Relaxed crystal structures

FeNbTe3 (P21/m), relaxed in r2SCAN+rVV10:
{"group": "P2_1/m", "cell": {"a": 7.613, "b": 3.689, "c": 10.472, "beta": 114.42}, "sites": [["Fe", "2e", 0.0355, 0.25, 0.4035], ["Nb", "2e", 0.9625, 0.25, 0.8028], ["Te", "2e", 0.2291, 0.25, 0.6776], ["Te", "2e", 0.3241, 0.25, 0.34], ["Te", "2e", 0.7813, 0.25, 0.9977]]}

FeNbS3 (P21/m), relaxed in r2SCAN+rVV10:
{"group": "P2_1/m", "cell": {"a": 6.559, "b": 3.429, "c": 9.73, "beta": 117.42}, "sites": [["Fe", "2e", 0.0538, 0.25, 0.4097], ["Nb", "2e", 0.9652, 0.25, 0.8193], ["S", "2e", 0.2006, 0.25, 0.6773], ["S", "2e", 0.3214, 0.25, 0.3284], ["S", "2e", 0.7741, 0.25, 0.9969]]}

FePSe3 (R-3), relaxed in r2SCAN+rVV10:
{"group": "R-3", "cell": {"a": 6.241, "c": 19.837}, "sites": [["Fe", "6c", 0, 0, 0.1668], ["P", "6c", 0, 0, 0.4442], ["Se", "18f", 0.3326, 0.0086, 0.0839]]}

FeVTe3 (P21/m), relaxed in r2SCAN+rVV10:
{"group": "P2_1/m", "cell": {"a": 7.58, "b": 3.662, "c": 10.294, "beta": 114.5}, "sites": [["Fe", "2e", 0.0419, 0.25, 0.4077], ["V", "2e", 0.9599, 0.25, 0.8084], ["Te", "2e", 0.2253, 0.25, 0.6832], ["Te", "2e", 0.3161, 0.25, 0.3323], ["Te", "2e", 0.7925, 0.25, 1.0013]]}

FeTaSe3 (C2/m), relaxed in r2SCAN+rVV10:
{"group": "C2/m", "cell": {"a": 13.063, "b": 3.508, "c": 9.869, "beta": 95.44}, "sites": [["Fe", "4i", 0.2691, 0, 0.6089], ["Ta", "4i", 0.2314, 0, 0.1758], ["Se", "4i", 0.3584, 0, 0.4021], ["Se", "4i", 0.4061, 0, 0.7835], ["Se", "4i", 0.1442, 0, 0.9202]]}

FeSe (P4/nmm), relaxed in r2SCAN+rVV10:
{"group": "P4/nmm", "origin": 2, "cell": {"a": 3.91, "c": 5.496}, "sites": [["Fe", "2a", 0.75, 0.25, 0], ["Se", "2c", 0.25, 0.25, 0.2609]]}

FeTaSe3 (P21/m), relaxed in r2SCAN+rVV10:
{"group": "P2_1/m", "cell": {"a": 6.346, "b": 3.519, "c": 9.874, "beta": 93.41}, "sites": [["Fe", "2e", 0.036, 0.25, 0.3947], ["Ta", "2e", 0.9656, 0.25, 0.8206], ["Se", "2e", 0.2232, 0.25, 0.6182], ["Se", "2e", 0.3155, 0.25, 0.2476], ["Se", "2e", 0.7804, 0.25, 0.0574]]}

FeNbSe3 (P21/m), relaxed in r2SCAN+rVV10:
{"group": "P2_1/m", "cell": {"a": 6.301, "b": 3.525, "c": 9.926, "beta": 93.63}, "sites": [["Fe", "2e", 0.0384, 0.25, 0.3948], ["Nb", "2e", 0.9659, 0.25, 0.823], ["Se", "2e", 0.223, 0.25, 0.6172], ["Se", "2e", 0.3177, 0.25, 0.2495], ["Se", "2e", 0.7747, 0.25, 0.0561]]}

FeVO3 (R-3), relaxed in r2SCAN+rVV10:
{"group": "R-3", "cell": {"a": 4.985, "c": 13.777}, "sites": [["Fe", "6c", 0, 0, 0.3575], ["V", "6c", 0, 0, 0.1526], ["O", "18f", 0.3123, 0.0081, 0.248]]}

FeCrO3 (R-3), relaxed in r2SCAN+rVV10:
{"group": "R-3", "cell": {"a": 4.998, "c": 13.543}, "sites": [["Fe", "6c", 0, 0, 0.3607], ["Cr", "6c", 0, 0, 0.1548], ["O", "18f", 0.3105, 0.0079, 0.2476]]}

FeRhO3 (R-3), relaxed in r2SCAN+rVV10:
{"group": "R-3", "cell": {"a": 5.125, "c": 13.594}, "sites": [["Fe", "6c", 0, 0, 0.3604], ["Rh", "6c", 0, 0, 0.1574], ["O", "18f", 0.3091, 0.0009, 0.2501]]}
